Relaxed structures from a DFT study of interstitial H near the interface of Al2O3 on As-terminated In0.5Ga0.5As(001)

They can include metastable forms and reference structures, such as a clean host or a free molecule. Learned potentials proposed many of the starting structures, and made any amorphous part.

A periodic cell (Al58As56Ga24H5In24O81, net moment 1 μB), relaxed in r2SCAN:
248
Lattice="11.849 0 0 0 11.7451 0 -0.5169 -0.4714 31.2563" pbc="T T T"
As 0.863 0.743 0.205
As 4.159 4.797 0.241
As 8.07 7.768 0.24
As 6.9 1.362 0.443
As 10.606 4.915 0.406
H 5.28 5.799 0.454
As 0.623 6.565 0.52
As 3.392 9.411 0.693
As 9.533 9.722 0.66
In 11.743 2.794 1.516
In 5.726 8.726 1.554
Ga 2.569 11.539 1.643
In 5.504 2.988 1.876
Ga 2.582 5.766 1.894
Ga 8.953 5.993 1.873
In 11.626 8.659 1.916
Ga 8.448 11.66 1.885
As 9.983 1.448 3.079
As 7.327 4.46 3.127
As 3.918 1.348 3.168
As 4.115 7.231 3.209
As 1.349 4.146 3.285
As 7.135 10.137 3.294
As 1.32 10.182 3.33
As 10.063 7.331 3.54
Ga 8.604 2.872 4.595
In 5.554 -0.045 4.685
In 5.64 5.748 4.714
Ga 2.732 8.675 4.702
In 11.483 11.668 4.665
Ga 2.685 2.754 4.77
In 11.653 5.669 4.768
Ga 8.566 8.756 4.828
As 7.251 1.389 6.093
As 1.283 1.314 6.191
As 4.086 4.231 6.184
As 9.957 4.26 6.167
As 1.38 7.205 6.177
As 7.206 7.234 6.209
As 4.043 10.173 6.183
As 9.963 10.213 6.217
Ga 8.596 -0.06 7.619
In 11.571 2.814 7.649
Ga 2.727 5.73 7.618
Ga 8.607 5.765 7.625
In 11.598 8.684 7.623
In 5.689 2.798 7.66
In 5.641 8.727 7.679
Ga 2.672 11.608 7.652
As 4.073 1.323 9.108
As 9.978 1.348 9.099
As 1.346 4.292 9.082
As 7.263 4.306 9.113
As 4.062 7.192 9.09
As 9.979 7.224 9.092
As 1.336 10.139 9.121
As 7.269 10.206 9.102
Ga 2.717 2.825 10.538
Ga 8.65 2.837 10.539
In 5.688 -0.109 10.615
In 11.588 -0.114 10.563
In 11.565 5.728 10.552
In 5.642 5.756 10.591
Ga 2.703 8.634 10.556
Ga 8.631 8.726 10.563
As 1.331 1.397 11.995
As 7.308 1.421 12.03
As 10.022 4.222 12.047
As 1.307 7.181 12.011
As 7.252 7.242 12.014
As 4.122 10.062 11.992
As 10.018 10.175 12.049
As 4.072 4.252 12.063
Ga 2.741 -0.145 13.3
Ga 8.613 5.724 13.401
Ga 8.708 -0.005 13.48
Ga 2.625 5.686 13.48
In 11.608 8.668 13.508
In -0.215 2.809 13.601
In 5.75 2.862 13.565
In 5.702 8.663 13.598
As 4.102 1.251 14.775
As 1.38 10.256 14.809
As 3.959 7.134 14.924
As 9.925 7.15 14.869
As 7.369 10.29 14.891
As 10.084 1.349 15.137
As 1.35 4.262 15.131
As 7.288 4.434 15.054
Ga 8.74 8.791 16.303
Ga 2.815 8.88 16.271
In 5.583 -0.188 16.375
Ga 2.76 2.54 16.388
Ga 8.665 2.934 16.461
In 11.5 5.806 16.467
In -0.131 -0.223 16.603
In 5.479 5.74 16.552
As 0.718 7.992 17.499
As 6.552 7.981 17.493
H 8.398 0.328 17.735
As 2.1 0.578 17.732
As 4.564 3.527 17.701
As 7.292 1.37 17.771
As 10.599 9.476 17.915
As 4.641 9.604 17.863
As 9.995 4.512 18.229
H 1.032 7.689 18.951
Al 3.036 3.934 19.411
O 9.652 -0.2 19.744
O 1.443 4.67 19.734
Al -0.134 3.77 19.825
O 6.909 5.9 19.782
O 0.018 1.989 19.927
Al 8.66 5.722 19.947
Al 6.951 7.857 19.874
Al 1.586 1.068 20.019
Al 7.465 1.763 20.197
O 6.988 9.631 20.16
O 4.555 0.333 20.332
O 8.805 7.498 20.368
Al 10.423 1.11 20.493
O 9.134 2.376 20.496
O 3.854 5.149 20.533
Al 8.381 10.687 20.491
O 2.77 2.464 20.551
Al 5.682 10.824 20.637
O 6.076 2.789 20.716
Al 4.485 1.939 20.794
Al 5.503 5.748 20.827
O 7.174 0.175 20.956
Al 2.191 5.822 21.031
O 5.504 7.517 21.058
O 1.164 -0.099 21.233
O 2.71 7.499 21.413
O 11.176 3.878 21.56
O 8.749 4.996 21.59
O 0.458 6.406 21.566
Al 9.896 8.252 21.621
O -0.246 8.9 21.827
O 9.191 9.883 21.849
Al 9.342 3.365 21.99
Al 4.217 8.306 22.017
O 4.816 10.022 22.031
O 10.511 0.845 22.285
Al 0.726 10.416 22.323
O 6.234 5.145 22.369
Al 1.154 7.867 22.36
O 4.39 2.649 22.511
Al 6.171 3.347 22.459
O 1.998 4.709 22.492
O 7.808 2.587 22.622
Al 0.209 5.014 22.579
Al 2.734 3.191 22.897
Al 7.889 5.941 22.89
O 9.341 7.163 22.946
O 2.003 9.414 23.002
Al 9.79 10.872 23.179
Al 11.374 1.935 23.382
O 1.262 2.347 23.463
Al 4.876 10.965 23.589
O 5.959 0.749 23.732
O 10.104 3.139 23.661
O 4.173 7.696 23.724
O -0.365 10.809 23.749
O 8.524 0.024 23.966
Al 7.542 1.491 23.98
O 3.613 0.502 24.145
O 7.134 7.169 24.146
O 1.322 7.316 24.06
O 6.117 3.154 24.296
O -0.32 5.221 24.266
O 8.263 4.916 24.364
O 6.218 10.024 24.398
Al 4.721 1.907 24.485
Al 2.657 8.567 24.544
O 9.139 9.45 24.527
Al 8.86 7.734 24.565
O 3.284 3.291 24.695
Al 9.959 4.526 24.843
Al 5.478 7.193 24.798
O 3.836 9.947 24.83
Al 7.807 10.478 24.988
O -0.266 1.491 25.153
Al 6.729 4.531 25.188
Al 1.542 2.391 25.312
O 5.229 5.484 25.335
Al 0.908 6.093 25.27
Al -0.124 -0.311 25.369
Al 3.069 -0.34 25.667
O 8.082 1.726 25.728
O 9.654 6.863 25.842
Al 3.707 4.614 25.871
O 2.542 5.865 25.919
O 1.379 10.733 25.886
Al 5.407 9.855 26.014
O 2.506 1.27 26.295
Al 9.868 1.737 26.302
O 5.096 1.882 26.301
O 9.94 3.635 26.326
O 1.01 3.662 26.326
O 5.423 8.093 26.34
O 2.287 8.419 26.31
O 10.289 -0.106 26.389
O 7.172 10.359 26.617
Al 6.751 2.165 26.833
O 6.888 3.957 26.821
O 0.359 6.649 26.858
O 4.399 11.031 26.901
Al 10.648 7.47 27.161
O 11.183 9.167 27.172
Al 1.161 9.514 27.308
Al 3.592 1.978 27.549
O 3.619 3.803 27.486
Al 2.188 6.942 27.46
Al 10.618 10.718 27.889
O 9.773 1.998 28.091
Al 1.132 3.625 28.056
Al 9.809 3.809 28.112
Al 5.222 7.564 28.061
O 3.876 6.43 28.202
O 8.399 8.48 28.332
Al 7.676 10.067 28.321
O 0.445 11.073 28.32
Al 6.815 4.757 28.406
O 6.604 6.501 28.446
O 7.203 1.78 28.496
O 1.898 2.088 28.638
O 1.71 8.355 28.645
O -0.449 4.141 28.724
O 8.542 4.899 28.716
O 1.735 5.258 28.735
Al 4.694 11.053 28.682
O 9.112 11.125 28.709
O 10.371 6.757 28.776
O 4.533 9.005 28.795
O 4.535 1.217 28.853
Al 3.617 4.843 29.011
Al 8.453 6.875 29.058
O 6.368 10.833 29.131
Al 8.721 1.063 29.193
O 2.906 10.964 29.184
Al 1.517 0.408 29.332
O 5.602 3.86 29.293
Al -0.053 5.767 29.374
Al 5.838 2.094 29.641
Al 2.955 9.194 29.615
H 9.4 9.554 30.497
H 9.046 1.472 30.674

A periodic cell (Al58As56Ga24H5In24O81, charge +1), relaxed in r2SCAN:
248
Lattice="11.849 0 0 0 11.7451 0 -0.5169 -0.4714 31.2563" pbc="T T T"
As 0.884 0.683 0.206
As 7.928 2.046 0.213
As 4.178 4.743 0.249
As 8.105 7.741 0.247
As 10.875 4.956 0.407
H 5.314 5.748 0.372
As 1.636 7.485 0.424
As 3.415 9.292 0.559
As 9.612 9.687 0.637
In 0.042 2.757 1.546
Ga 8.521 0.014 1.703
In 5.734 2.953 1.664
In 5.781 8.568 1.669
Ga 2.504 11.46 1.717
Ga 9.045 5.991 1.803
Ga 2.758 5.872 1.957
In 11.731 8.696 1.962
As 4.112 1.296 2.977
As 10.104 1.422 3.063
As 7.451 4.424 3.06
As 1.46 4.229 3.229
As 7.235 10.203 3.171
As 4.266 7.202 3.359
As 10.184 7.279 3.491
As 1.389 10.179 3.457
In 5.667 -0.044 4.648
Ga 2.865 2.782 4.63
Ga 8.732 2.858 4.563
In 11.582 -0.005 4.727
Ga 8.681 8.777 4.729
In 5.864 5.697 4.755
In 11.76 5.663 4.805
Ga 2.853 8.694 4.783
As 1.461 1.383 6.134
As 7.354 1.394 6.061
As 4.211 4.218 6.142
As 10.053 4.249 6.163
As 1.48 7.208 6.198
As 7.363 7.274 6.186
As 4.18 10.206 6.195
As 10.054 10.208 6.183
Ga 2.787 -0.098 7.643
Ga 8.688 -0.066 7.6
In 11.703 2.823 7.636
Ga 2.838 5.717 7.612
Ga 8.726 5.78 7.627
In 11.682 8.697 7.632
In 5.794 2.788 7.653
In 5.766 8.727 7.679
As 4.175 1.337 9.117
As 10.083 1.35 9.064
As 1.448 4.304 9.085
As 7.356 4.319 9.093
As 4.167 7.194 9.07
As 10.079 7.233 9.103
As 1.432 10.169 9.095
As 7.369 10.218 9.104
Ga 2.806 2.832 10.55
Ga 8.743 2.84 10.52
Ga 2.792 8.645 10.537
In 5.778 -0.109 10.627
In 11.67 -0.11 10.563
In 11.658 5.734 10.568
In 5.73 5.754 10.593
Ga 8.721 8.736 10.576
As 1.405 1.405 11.993
As 7.392 1.434 12.025
As 10.097 4.226 12.044
As 1.394 7.203 12.008
As 7.33 7.25 12.012
As 4.199 10.065 11.99
As 4.148 4.263 12.068
As 10.101 10.185 12.056
Ga 2.808 -0.142 13.302
Ga 8.679 5.728 13.407
Ga 8.778 0.002 13.49
Ga 2.692 5.696 13.488
In -0.166 8.674 13.524
In -0.152 2.808 13.609
In 5.815 2.86 13.571
In 5.769 8.656 13.606
As 4.152 1.26 14.783
As 1.449 10.271 14.822
As 4.025 7.133 14.937
As 9.988 7.155 14.874
As 7.429 10.291 14.891
As 10.141 1.358 15.148
As 1.402 4.271 15.136
As 7.337 4.441 15.057
Ga 8.799 8.798 16.316
Ga 2.865 8.873 16.28
In 5.635 -0.187 16.369
Ga 2.795 2.542 16.401
Ga 8.71 2.947 16.47
In 11.539 5.798 16.49
In -0.077 -0.217 16.619
In 5.528 5.732 16.583
As 0.771 7.988 17.501
As 6.603 7.98 17.508
H 8.428 0.341 17.735
As 4.57 3.524 17.748
As 2.135 0.602 17.778
As 7.322 1.38 17.757
As 10.657 9.477 17.928
As 4.69 9.613 17.867
As 9.988 4.516 18.236
H 1.097 7.703 18.953
Al 3.005 3.945 19.43
O 9.596 -0.255 19.738
O 1.402 4.657 19.739
Al -0.172 3.743 19.848
O 6.873 5.886 19.814
O -0.016 1.956 19.95
Al 6.915 7.836 19.904
Al 8.628 5.704 19.967
Al 1.565 1.06 20.072
Al 7.445 1.747 20.186
O 6.932 9.607 20.187
O 4.497 0.351 20.319
O 8.764 7.476 20.408
Al 10.388 1.047 20.484
O 9.117 2.331 20.509
Al 8.318 10.663 20.512
O 3.814 5.154 20.556
Al 5.608 10.813 20.598
O 2.732 2.498 20.653
O 6.076 2.795 20.711
Al 4.481 1.958 20.777
O 7.11 0.164 20.933
Al 5.469 5.737 20.866
Al 2.124 5.833 21.028
O 5.449 7.505 21.075
O 1.127 -0.116 21.27
O 2.628 7.512 21.391
O 11.136 3.858 21.576
O 8.732 4.956 21.599
O 0.376 6.387 21.578
Al 9.834 8.237 21.667
O -0.317 8.89 21.833
O 9.114 9.862 21.879
Al 9.322 3.319 22.002
Al 4.139 8.31 21.992
O 4.726 10.027 22
O 10.479 0.738 22.269
O 6.231 5.129 22.405
Al 1.073 7.849 22.363
Al 0.646 10.399 22.35
O 4.396 2.654 22.51
Al 6.166 3.329 22.464
O 1.97 4.756 22.492
O 7.781 2.544 22.638
Al 0.171 4.989 22.609
Al 2.691 3.192 22.746
Al 7.917 5.898 22.916
O 9.288 7.151 23.003
O 1.928 9.394 23.011
Al 9.732 10.856 23.195
Al 11.394 1.843 23.327
O 1.224 2.406 23.319
Al 4.786 10.968 23.561
O 5.877 0.737 23.735
O 10.086 2.999 23.659
O 4.099 7.708 23.701
O 11.404 10.728 23.799
O 8.46 -0.002 24.004
Al 7.464 1.458 23.996
O 3.521 0.505 24.107
O 1.233 7.288 24.063
O 7.087 7.047 24.242
O 6.1 3.146 24.315
O 11.441 5.16 24.303
Al 4.619 1.933 24.422
O 8.302 4.848 24.377
O 6.124 9.994 24.361
Al 2.58 8.558 24.529
O 9.06 9.41 24.545
O 3.197 3.287 24.624
Al 8.819 7.687 24.652
Al 5.384 7.171 24.774
O 3.758 9.96 24.834
Al 9.948 4.295 24.878
O -0.083 1.402 25.021
Al 7.712 10.415 24.952
Al 6.67 4.623 25.102
Al 1.495 2.383 25.224
O 5.103 5.47 25.272
Al 0.812 6.079 25.293
Al -0.152 -0.296 25.377
Al 3.004 -0.311 25.653
O 7.89 1.646 25.787
Al 3.595 4.597 25.812
O 2.46 5.874 25.935
O 1.333 10.728 25.913
O 9.567 6.922 26
Al 5.304 9.829 25.976
O 2.433 1.28 26.283
O 4.921 1.948 26.253
O 0.945 3.651 26.282
O 5.3 8.071 26.312
O 2.228 8.426 26.285
O 9.847 3.438 26.415
O 10.301 -0.007 26.471
Al 9.531 1.635 26.556
O 7.096 10.223 26.591
Al 6.544 2.309 26.735
O 6.814 4.074 26.749
O 0.312 6.688 26.882
O 4.386 11.075 26.882
Al 10.611 7.482 27.286
O 11.13 9.201 27.27
Al 1.109 9.528 27.292
Al 2.117 6.979 27.435
Al 3.479 2.024 27.525
O 3.505 3.84 27.456
Al 1.036 3.62 28.022
Al 5.174 7.575 28.036
Al 10.614 10.78 27.976
Al 9.661 3.687 28.228
O 9.358 1.906 28.329
Al 6.728 4.818 28.346
O 3.776 6.503 28.254
Al 7.682 9.981 28.251
O 6.88 1.986 28.403
O 6.561 6.553 28.43
O 8.402 8.428 28.383
O 0.46 11.094 28.365
O 1.83 2.093 28.632
O 1.75 8.437 28.613
Al 4.747 11.21 28.635
O 11.288 4.058 28.733
O 9.041 11.08 28.715
O 8.448 4.891 28.756
O 1.635 5.179 28.828
O 4.694 9.112 28.794
O 4.432 1.314 28.889
O 10.367 6.715 28.909
Al 3.549 4.863 28.99
O 6.535 11.138 29.005
Al 8.436 6.823 29.086
Al 7.995 0.781 29.17
O 5.407 4.063 29.223
O 2.988 11.009 29.234
Al 1.547 0.421 29.336
Al 3.04 9.237 29.502
Al -0.149 5.628 29.606
Al 5.659 2.324 29.675
H 9.531 9.388 30.464
H 9.401 3.742 30.753

A periodic cell (Al58As56Ga24H5In24O81, charge +1), relaxed in r2SCAN:
248
Lattice="11.849 0 0 0 11.7451 0 -0.5169 -0.4714 31.2563" pbc="T T T"
As 0.941 0.66 0.199
As 7.963 2.078 0.207
As 4.168 4.723 0.185
As 8.101 7.794 0.231
As 0.736 6.593 0.324
H 5.275 5.748 0.377
As 3.463 9.339 0.64
As 9.622 9.725 0.625
As 10.805 4.917 0.782
In 0.083 2.615 1.642
In 5.764 8.743 1.618
Ga 2.671 11.453 1.628
Ga 8.528 0.025 1.726
In 5.73 2.956 1.664
Ga 2.628 5.759 1.832
In 11.737 8.622 1.839
Ga 8.903 6.077 1.927
As 4.116 1.323 3.002
As 10.083 1.389 3.12
As 7.388 4.433 3.11
As 4.174 7.187 3.192
As 7.269 10.204 3.207
As 1.446 4.17 3.279
As 1.395 10.14 3.314
As 10.171 7.351 3.519
In 5.659 -0.06 4.648
Ga 8.707 2.857 4.593
Ga 2.862 2.751 4.676
In 5.716 5.729 4.708
Ga 2.811 8.652 4.689
In 11.593 11.627 4.692
In 11.719 5.665 4.793
Ga 8.664 8.791 4.788
As 1.432 1.319 6.119
As 7.329 1.385 6.076
As 4.134 10.166 6.143
As 4.176 4.213 6.173
As 10.031 4.247 6.168
As 1.459 7.2 6.175
As 7.294 7.25 6.156
As 10.046 10.203 6.228
Ga 8.67 -0.062 7.618
In 11.686 2.789 7.612
Ga 2.798 5.713 7.614
Ga 8.673 5.772 7.611
In 11.672 8.668 7.64
Ga 2.768 11.604 7.626
In 5.772 2.781 7.664
In 5.724 8.718 7.657
As 4.147 1.311 9.105
As 10.064 1.35 9.075
As 1.413 4.282 9.076
As 7.332 4.31 9.101
As 4.136 7.189 9.07
As 10.042 7.215 9.092
As 1.415 10.147 9.101
As 7.335 10.202 9.092
Ga 2.781 2.813 10.537
Ga 8.723 2.836 10.528
Ga 2.77 8.631 10.546
In 5.752 -0.124 10.622
In 11.653 -0.124 10.559
In 5.701 5.749 10.589
In 11.623 5.714 10.557
Ga 8.691 8.723 10.564
As 1.385 1.393 11.992
As 7.368 1.42 12.021
As 1.363 7.183 12.005
As 7.305 7.24 12.01
As 4.177 10.055 11.998
As 10.076 10.171 12.048
As 4.122 4.249 12.06
As 10.073 4.218 12.054
Ga 2.786 -0.15 13.305
Ga 8.655 5.724 13.408
Ga 8.758 -0.01 13.484
Ga 2.669 5.681 13.484
In -0.19 8.661 13.518
In -0.168 2.796 13.607
In 5.793 2.851 13.563
In 5.748 8.647 13.607
As 4.133 1.254 14.786
As 1.424 10.26 14.823
As 4.001 7.12 14.938
As 9.967 7.147 14.879
As 7.412 10.28 14.892
As 10.124 1.345 15.144
As 1.385 4.258 15.139
As 7.315 4.432 15.057
Ga 8.781 8.79 16.32
Ga 2.844 8.864 16.279
In 5.616 -0.198 16.364
Ga 2.776 2.53 16.406
Ga 8.696 2.936 16.459
In 11.522 5.79 16.488
In -0.097 -0.228 16.623
In 5.512 5.725 16.582
As 0.752 7.978 17.505
As 6.578 7.978 17.508
H 8.411 0.331 17.719
As 2.116 0.594 17.784
As 7.308 1.373 17.751
As 4.548 3.517 17.762
As 10.638 9.469 17.936
As 4.665 9.61 17.87
As 9.981 4.506 18.24
H 1.083 7.69 18.956
Al 2.991 3.965 19.438
O 9.586 -0.24 19.727
O 1.389 4.673 19.76
O 6.859 5.895 19.823
Al -0.18 3.753 19.868
Al 6.9 7.841 19.902
O -0.012 1.965 19.966
Al 8.617 5.706 19.954
Al 1.568 1.065 20.078
Al 7.455 1.746 20.174
O 6.922 9.611 20.186
O 4.494 0.361 20.311
O 8.759 7.48 20.384
Al 10.391 1.049 20.48
O 9.126 2.333 20.511
Al 8.312 10.668 20.501
O 3.803 5.166 20.567
Al 5.6 10.82 20.596
Al 4.491 1.976 20.747
O 2.731 2.513 20.666
O 6.092 2.802 20.699
O 7.106 0.169 20.93
Al 5.457 5.748 20.875
Al 2.109 5.84 21.053
O 5.433 7.514 21.088
O 1.146 -0.116 21.278
O 2.604 7.515 21.423
O 11.143 3.865 21.603
O 8.728 4.951 21.584
O 0.364 6.381 21.636
Al 9.838 8.242 21.633
O -0.313 8.892 21.831
O 9.122 9.867 21.858
Al 9.331 3.322 22.002
Al 4.117 8.318 22.006
O 4.712 10.034 22
O 10.495 0.73 22.263
Al 0.657 10.396 22.348
O 6.228 5.13 22.406
Al 1.051 7.845 22.414
O 4.412 2.649 22.497
Al 6.174 3.327 22.452
O 1.985 4.763 22.516
O 7.791 2.551 22.636
Al 2.704 3.187 22.717
Al 0.187 4.976 22.663
Al 7.916 5.893 22.895
O 9.277 7.154 22.962
O 1.926 9.389 23.035
Al 9.749 10.857 23.178
Al 11.412 1.836 23.319
O 1.236 2.414 23.302
Al 4.788 10.97 23.558
O 5.893 0.734 23.735
O 10.097 2.989 23.665
O 4.076 7.709 23.717
O 11.415 10.718 23.798
O 8.475 0.006 23.983
Al 7.479 1.463 23.989
O 3.533 0.501 24.112
O 1.162 7.329 24.146
O 7.085 7.044 24.228
O 6.108 3.149 24.306
O 6.128 9.987 24.342
Al 4.636 1.933 24.415
O 8.305 4.854 24.365
O 11.443 5.164 24.358
O 9.066 9.42 24.509
O 3.211 3.278 24.613
Al 8.819 7.701 24.596
Al 2.563 8.569 24.564
Al 5.383 7.179 24.765
Al 9.942 4.288 24.874
O 3.765 9.951 24.851
Al 7.718 10.424 24.912
O -0.037 1.38 25.002
Al 6.659 4.639 25.078
Al 1.529 2.366 25.209
O 5.084 5.479 25.256
Al -0.118 -0.313 25.374
Al 0.736 6.134 25.405
Al 3.029 -0.314 25.666
O 7.922 1.655 25.776
Al 3.566 4.609 25.788
O 9.629 6.965 25.919
O 1.364 10.707 25.927
O 2.411 5.877 25.965
Al 5.329 9.834 25.967
O 4.963 1.93 26.24
O 2.465 1.274 26.29
O 0.979 3.619 26.281
O 5.338 8.077 26.306
O 2.218 8.396 26.327
O 9.863 3.445 26.415
O 10.343 0.015 26.471
Al 9.557 1.644 26.553
O 7.131 10.231 26.559
Al 6.577 2.323 26.722
O 6.832 4.094 26.726
O 4.43 11.082 26.876
O 0.241 6.654 27.116
Al 10.39 7.66 27.321
O 11.167 9.258 27.29
O 3.563 3.828 27.421
Al 1.157 9.532 27.352
Al 3.544 2.011 27.509
Al 2.214 6.968 27.492
Al 1.119 3.596 28.008
Al 5.24 7.602 28.034
Al 10.68 10.85 27.994
Al 9.712 3.687 28.227
O 3.885 6.496 28.233
O 8.544 8.421 28.219
Al 7.758 9.991 28.196
O 9.424 1.907 28.335
Al 6.783 4.824 28.326
O 6.937 2 28.386
O 6.644 6.577 28.414
O 0.525 11.117 28.378
O 1.902 2.105 28.646
Al 4.799 11.196 28.632
O 11.353 4.123 28.67
O 1.755 5.234 28.675
O 1.824 8.424 28.674
O 9.092 11.087 28.713
O 8.481 4.854 28.778
O 4.747 9.128 28.791
O 4.498 1.315 28.881
Al 3.654 4.849 28.948
O 10.271 6.748 28.865
Al -0.021 5.841 28.997
O 6.602 11.127 28.978
Al 8.432 6.847 29.104
Al 8.031 0.782 29.175
O 5.458 4.079 29.201
O 3.033 11.019 29.203
Al 1.616 0.436 29.353
Al 3.109 9.26 29.597
Al 5.716 2.334 29.668
H 9.516 9.45 30.447
H 9.716 4.316 30.655

A periodic cell (Al58As56Ga24H5In24O81, net moment 1 μB), relaxed in r2SCAN:
248
Lattice="11.849 0 0 0 11.7451 0 -0.5169 -0.4714 31.2563" pbc="T T T"
As 4.194 4.665 0.121
As 0.972 0.703 0.267
As 8.074 1.889 0.334
H 5.283 5.717 0.281
As 8.213 7.672 0.277
As 10.708 4.804 0.393
As 0.74 6.452 0.469
As 4.062 9.927 0.61
As 9.684 9.633 0.65
In 11.82 2.727 1.586
In 5.878 2.874 1.56
In 6.035 8.597 1.667
Ga 2.697 11.643 1.746
Ga 8.611 11.669 1.757
Ga 2.682 5.614 1.853
Ga 9.088 5.894 1.882
In 11.762 8.546 1.872
As 10.156 1.332 3.148
As 4.236 1.382 3.063
As 7.453 4.378 3.082
As 4.192 7.193 3.099
As 1.473 4.084 3.305
As 1.49 10.087 3.266
As 7.377 10.149 3.294
As 10.215 7.26 3.532
Ga 8.762 2.807 4.578
In 5.799 5.731 4.625
Ga 2.934 2.752 4.707
Ga 2.885 8.638 4.682
In 11.698 11.604 4.671
In 5.737 11.653 4.662
In -0.054 5.627 4.791
Ga 8.758 8.731 4.819
As 1.516 1.285 6.133
As 7.394 1.359 6.095
As 10.087 4.211 6.162
As 4.253 4.253 6.155
As 1.531 7.18 6.168
As 7.348 7.21 6.16
As 4.199 10.141 6.151
As 10.147 10.176 6.225
Ga 8.747 -0.093 7.609
In -0.109 2.756 7.598
In 5.829 2.784 7.644
Ga 2.866 5.71 7.616
Ga 8.729 5.73 7.605
In -0.102 8.644 7.642
Ga 2.832 11.578 7.64
In 5.787 8.686 7.655
As 4.206 1.31 9.097
As 10.121 1.328 9.08
As 1.466 4.264 9.06
As 7.384 4.289 9.111
As 4.191 7.179 9.086
As 10.096 7.192 9.082
As 1.475 10.125 9.118
As 7.397 10.18 9.085
Ga 2.825 2.799 10.53
Ga 8.773 2.814 10.53
In 11.673 5.691 10.545
In -0.145 -0.144 10.563
In 5.811 -0.134 10.606
In 5.752 5.729 10.594
Ga 2.824 8.616 10.56
Ga 8.745 8.701 10.557
As 1.426 1.385 11.993
As 7.411 1.406 12.026
As 1.403 7.165 12.004
As 7.351 7.229 12.011
As 4.229 10.054 11.997
As 10.116 10.158 12.048
As 4.161 4.234 12.059
As 10.117 4.206 12.055
Ga 2.828 -0.157 13.304
Ga 8.694 5.709 13.411
Ga 8.797 -0.023 13.489
Ga 2.704 5.663 13.484
In -0.154 8.646 13.513
In -0.136 2.783 13.613
In 5.826 2.835 13.564
In 5.793 8.639 13.605
As 4.161 1.247 14.794
As 1.454 10.254 14.812
As 4.037 7.11 14.925
As 9.997 7.142 14.879
As 7.445 10.276 14.898
As 1.411 4.25 15.146
As 7.34 4.422 15.056
As 10.148 1.341 15.156
Ga 8.81 8.784 16.325
Ga 2.874 8.855 16.259
In 5.645 -0.203 16.373
Ga 2.8 2.523 16.414
Ga 8.708 2.934 16.477
In 11.54 5.78 16.496
In -0.066 -0.237 16.62
In 5.538 5.722 16.585
As 0.783 7.97 17.498
As 6.6 7.98 17.511
H 8.421 0.337 17.75
As 2.134 0.59 17.799
As 7.314 1.374 17.772
As 4.561 3.523 17.766
As 10.672 9.461 17.936
As 4.674 9.6 17.852
As 9.965 4.519 18.238
H 1.121 7.69 18.949
Al 2.987 3.967 19.433
O 9.58 -0.251 19.732
O 1.38 4.671 19.731
Al -0.19 3.746 19.844
O 6.849 5.913 19.821
Al 6.894 7.86 19.914
O -0.028 1.957 19.962
Al 8.604 5.724 19.978
Al 1.552 1.059 20.092
Al 7.433 1.758 20.207
O 6.908 9.632 20.198
O 4.501 0.366 20.326
O 8.751 7.498 20.398
Al 10.373 1.044 20.492
O 9.108 2.333 20.516
O 3.789 5.185 20.549
Al 8.307 10.678 20.526
O 2.722 2.516 20.658
O 6.071 2.817 20.711
Al 5.606 10.84 20.659
Al 4.48 1.98 20.77
Al 5.445 5.766 20.874
O 7.107 0.181 20.968
Al 2.096 5.866 21.025
O 5.425 7.534 21.087
O 1.133 -0.119 21.295
O 2.611 7.536 21.423
O 11.102 3.891 21.553
O 8.701 4.972 21.607
O 0.354 6.421 21.563
Al 9.821 8.251 21.666
O -0.334 8.908 21.86
O 9.099 9.874 21.886
Al 9.302 3.335 22
Al 4.121 8.326 22.033
O 4.706 10.049 22.04
O 10.478 0.719 22.264
O 6.201 5.152 22.4
Al 1.052 7.86 22.406
Al 0.623 10.413 22.39
O 4.389 2.674 22.5
Al 6.149 3.357 22.475
O 1.935 4.776 22.473
O 7.758 2.563 22.64
Al 0.132 5.02 22.588
Al 2.672 3.211 22.698
Al 7.884 5.908 22.939
O 9.254 7.176 22.992
O 1.897 9.402 23.065
Al 9.698 10.844 23.238
Al 11.383 1.83 23.316
O 1.206 2.419 23.262
O 10.072 2.987 23.638
Al 4.757 10.986 23.61
O 4.084 7.722 23.739
O 5.848 0.763 23.764
O 11.378 10.738 23.839
O 8.437 0.041 24.01
Al 7.431 1.497 24.02
O 3.499 0.527 24.128
O 1.208 7.267 24.09
O 7.064 7.079 24.221
O 6.096 3.169 24.329
O 11.363 5.2 24.254
Al 4.593 1.969 24.437
O 8.285 4.857 24.394
O 6.094 10.025 24.4
O 9.014 9.463 24.534
O 3.174 3.325 24.572
Al 8.773 7.738 24.625
Al 2.546 8.553 24.583
Al 5.379 7.176 24.802
Al 9.933 4.27 24.866
O 3.726 9.976 24.888
O -0.057 1.412 24.997
Al 7.675 10.476 24.982
Al 1.481 2.43 25.161
Al 6.689 4.607 25.198
O 5.119 5.466 25.309
Al 0.798 5.982 25.303
Al -0.164 -0.265 25.411
Al 2.978 -0.268 25.685
O 7.828 1.642 25.82
Al 3.566 4.627 25.766
O 2.485 5.95 25.896
O 9.514 7.004 25.979
Al 5.282 9.855 26.03
O 1.317 10.782 25.981
O 0.867 3.801 26.091
O 2.405 1.351 26.259
O 4.866 2.071 26.279
O 5.34 8.083 26.331
O 2.182 8.477 26.342
O 9.84 3.416 26.402
O 10.278 0.045 26.486
Al 9.454 1.652 26.607
O 7.07 10.286 26.62
Al 6.505 2.338 26.792
O 6.881 4.071 26.832
O 0.281 6.698 26.855
O 4.393 11.168 26.892
Al 10.599 7.544 27.212
O 11.114 9.255 27.26
O 3.157 3.849 27.366
Al 2.107 7.008 27.441
Al 1.094 9.585 27.369
Al 3.431 2.062 27.548
Al 1.128 3.706 27.854
Al 10.565 10.817 27.99
Al 5.221 7.563 28.058
Al 9.693 3.718 28.235
O 3.776 6.559 28.198
Al 7.617 10.021 28.288
O 6.806 1.946 28.438
O 9.312 1.955 28.369
O 8.295 8.461 28.403
O 0.396 11.127 28.417
O 6.553 6.501 28.543
O 1.75 2.125 28.585
O 11.357 4.118 28.599
Al 6.759 4.73 28.553
Al 4.722 -0.408 28.66
O 8.542 4.983 28.668
O 1.629 5.364 28.67
O 1.736 8.462 28.697
O 8.993 11.113 28.725
O 5.101 4.105 28.819
O 10.359 6.819 28.833
O 4.69 9.11 28.758
O 4.395 1.412 28.944
Al 3.499 4.925 28.866
Al 8.422 6.832 29.032
O 6.484 11.166 29.059
Al 7.936 0.8 29.23
O 2.941 11.046 29.156
Al 1.503 0.475 29.341
Al -0.117 5.729 29.316
Al 3.074 9.278 29.517
Al 5.63 2.577 29.669
H 6.893 3.743 30.145
H 9.538 9.387 30.466
